Relaxed structures from a DFT study of AlEt3 adsorbed on Ir(111), with a quarter layer of O in fcc hollows (2×2)

They can include metastable forms and reference structures, such as a clean host or a free molecule. Learned potentials proposed many of the starting structures, and made any amorphous part.

A slab (AlC6H15Ir64O4), relaxed in vdW-DF2 with the first 32 atoms held:
90
Lattice="11.2731 0 0 -5.6365 9.7628 0 0 0 30.1484" pbc="T T F"
Ir 0 1.627 5.198
Ir 2.818 1.627 5.198
Ir 5.637 1.627 5.198
Ir 8.455 1.627 5.198
Ir -1.409 4.068 5.198
Ir 1.409 4.068 5.198
Ir 4.227 4.068 5.198
Ir 7.045 4.068 5.198
Ir -2.818 6.509 5.198
Ir 0 6.509 5.198
Ir 2.818 6.509 5.198
Ir 5.637 6.509 5.198
Ir -4.227 8.949 5.198
Ir -1.409 8.949 5.198
Ir 1.409 8.949 5.198
Ir 4.227 8.949 5.198
Ir 1.409 0.814 7.499
Ir 4.227 0.814 7.499
Ir 7.045 0.814 7.499
Ir 9.864 0.814 7.499
Ir 0 3.254 7.499
Ir 2.818 3.254 7.499
Ir 5.637 3.254 7.499
Ir 8.455 3.254 7.499
Ir -1.409 5.695 7.499
Ir 1.409 5.695 7.499
Ir 4.227 5.695 7.499
Ir 7.045 5.695 7.499
Ir -2.818 8.136 7.499
Ir 0 8.136 7.499
Ir 2.818 8.136 7.499
Ir 5.637 8.136 7.499
Ir -1.403 2.438 9.749
Ir 4.222 2.433 9.743
Ir -2.817 4.896 9.736
Ir 0.001 4.879 9.742
Ir 2.821 4.878 9.735
Ir -1.394 7.343 9.747
Ir 1.411 7.323 9.741
Ir 2.827 9.755 9.75
Ir 1.406 2.428 9.771
Ir 7.046 2.424 9.761
Ir 5.634 4.895 9.757
Ir -4.224 7.348 9.797
Ir 4.246 7.327 9.804
Ir -2.832 9.748 9.769
Ir -5.624 9.751 9.758
Ir -0.004 9.754 9.751
Ir 7.052 4.037 11.985
Ir -1.46 4.098 12
Ir 4.246 4.064 11.992
Ir -2.797 6.496 12.039
Ir 1.401 8.947 12.007
Ir 0.074 1.679 12.091
Ir 2.713 1.669 12.092
Ir 5.735 1.684 12.095
Ir 8.348 1.693 12.11
Ir 1.403 3.979 12.108
Ir -0.091 6.547 12.11
Ir 5.578 6.488 12.066
Ir 2.861 6.554 12.087
Ir -1.405 8.853 12.104
Ir 4.205 8.859 12.103
Ir -4.22 8.926 12.473
O 4.247 0.851 13.248
O 9.833 0.845 13.262
O 1.399 5.675 13.299
O 5.882 6.234 14.345
Al -3.749 6.964 14.308
H 0.153 0.152 14.61
C -4.544 9.37 14.645
H 4.142 4.154 14.757
H 2.238 1.428 15.014
H 3.956 6.654 15.009
H -1.492 4.963 15.269
H -4.812 8.49 15.254
C 2.148 0.418 15.414
C 4.841 6.118 15.364
H -2.496 9.731 15.397
C 4.522 4.653 15.654
C -2.649 6.712 15.94
H -1.796 7.399 15.906
H 5.412 4.119 15.993
H 8.31 4.536 16.137
C -2.138 5.254 16.102
H 5.206 6.62 16.268
H 3.752 4.587 16.428
H 1.832 0.5 16.462
H -3.241 6.999 16.82
H -1.558 5.134 17.022

A slab (Ir64O4), relaxed in r2SCAN+rVV10 with the first 32 atoms held:
68
Lattice="10.8437 0 0 -5.4218 9.3909 0 0 0 25" pbc="T T F"
Ir 0 1.565 5
Ir 2.711 1.565 5
Ir 5.422 1.565 5
Ir 8.133 1.565 5
Ir -1.355 3.913 5
Ir 1.355 3.913 5
Ir 4.066 3.913 5
Ir 6.777 3.913 5
Ir -2.711 6.261 5
Ir 0 6.261 5
Ir 2.711 6.261 5
Ir 5.422 6.261 5
Ir -4.066 8.608 5
Ir -1.355 8.608 5
Ir 1.355 8.608 5
Ir 4.066 8.608 5
Ir 1.355 0.783 7.213
Ir 4.066 0.783 7.213
Ir 6.777 0.783 7.213
Ir 9.488 0.783 7.213
Ir 0 3.13 7.213
Ir 2.711 3.13 7.213
Ir 5.422 3.13 7.213
Ir 8.133 3.13 7.213
Ir -1.355 5.478 7.213
Ir 1.355 5.478 7.213
Ir 4.066 5.478 7.213
Ir 6.777 5.478 7.213
Ir -2.711 7.826 7.213
Ir 0 7.826 7.213
Ir 2.711 7.826 7.213
Ir 5.422 7.826 7.213
Ir -1.351 2.349 9.383
Ir 1.36 2.345 9.402
Ir 6.778 2.332 9.405
Ir 4.068 2.361 9.407
Ir -2.703 4.689 9.379
Ir 0.002 4.687 9.382
Ir 2.715 4.688 9.374
Ir 5.421 4.688 9.375
Ir 1.372 7.032 9.409
Ir 4.056 7.047 9.412
Ir 6.763 7.039 9.401
Ir -1.341 7.05 9.399
Ir -5.415 9.389 9.38
Ir -2.706 9.388 9.38
Ir 0.005 9.387 9.379
Ir 2.713 9.388 9.381
Ir 0.048 1.587 11.634
Ir 2.656 1.605 11.63
Ir 5.463 1.588 11.621
Ir 8.089 1.585 11.638
Ir 1.321 3.836 11.635
Ir -1.396 3.939 11.559
Ir 4.095 3.926 11.618
Ir 6.814 3.879 11.551
Ir -2.709 6.273 11.55
Ir -0.068 6.294 11.629
Ir 5.466 6.266 11.613
Ir -4.068 8.561 11.557
Ir -1.347 8.562 11.628
Ir 1.357 8.609 11.565
Ir 4.071 8.622 11.615
Ir 2.739 6.333 11.689
O 4.053 0.785 12.857
O 9.502 0.813 12.886
O 1.292 5.434 12.851
O 4.15 5.462 12.925
